Relaxed surfaces of CdZnTe2 (P-4m2)

Miller indices refer to the conventional cell with roughly a = 4.5 Å, c = 6.4 Å. A slab's termination, or an adsorbate's site, needn't be the most stable one. Unless it was free, the lattice is the bulk crystal's, which may come from another functional.

A (113) slab (14 Cd, 28 Te and 14 Zn atoms), relaxed in r2SCAN with the first 22 atoms held:
56
Lattice="11.8454 0 0 -3.3634 12.1675 0 0 0 26.7262" pbc="T T F"
Zn 7.678 2.122 11.051
Zn 5.996 8.206 11.051
Te 9.308 4.21 11.384
Te 7.626 10.294 11.384
Cd 0.074 3.295 11.932
Cd -1.608 9.378 11.932
Te 1.844 5.421 12.481
Te 0.162 11.505 12.481
Zn 4.315 4.467 12.814
Zn 2.633 10.551 12.814
Te 7.626 0.471 13.147
Te 5.945 6.555 13.147
Cd 8.556 5.639 13.696
Cd 6.874 11.723 13.696
Te 0.162 1.682 14.245
Te -1.52 7.766 14.245
Zn 2.633 0.728 14.578
Zn 0.951 6.812 14.578
Te 4.263 2.816 14.911
Te 2.581 8.899 14.911
Cd 6.874 1.9 15.46
Cd 5.192 7.984 15.46
Te 8.34 10.621 6.989
Te 2.611 5.723 7.692
Te 0.728 11.699 7.67
Zn -1.304 10.108 8.054
Zn 1.631 3.667 8.599
Te 8.499 0.987 8.801
Te 6.846 7.154 8.751
Cd 3.156 11.254 8.88
Cd 5.03 5.141 9.007
Zn 7.232 11.586 9.037
Te -0.857 7.937 9.584
Te 0.714 1.684 9.713
Zn 8.978 6.286 9.846
Cd 3.418 0.815 10.062
Cd 1.775 7.018 10.132
Te 3.512 9.165 10.717
Te 5.157 3.013 10.75
Te 8.678 4.028 15.981
Te 6.996 10.164 16.032
Zn -0.684 3.108 16.352
Zn -2.332 9.161 16.378
Te -0.48 11.125 16.577
Te 0.869 5.234 16.726
Cd 3.621 4.794 16.754
Zn 7.803 5.969 17.473
Zn 5.987 12.08 17.517
Cd 2.342 10.068 17.555
Cd 1.083 0.307 17.944
Te 6.896 0.421 17.858
Te 5.335 6.545 17.919
Cd 0.128 7.292 18.618
Te 9.254 7.785 18.592
Te 10.853 1.754 18.655
Te 2.104 8.606 19.818
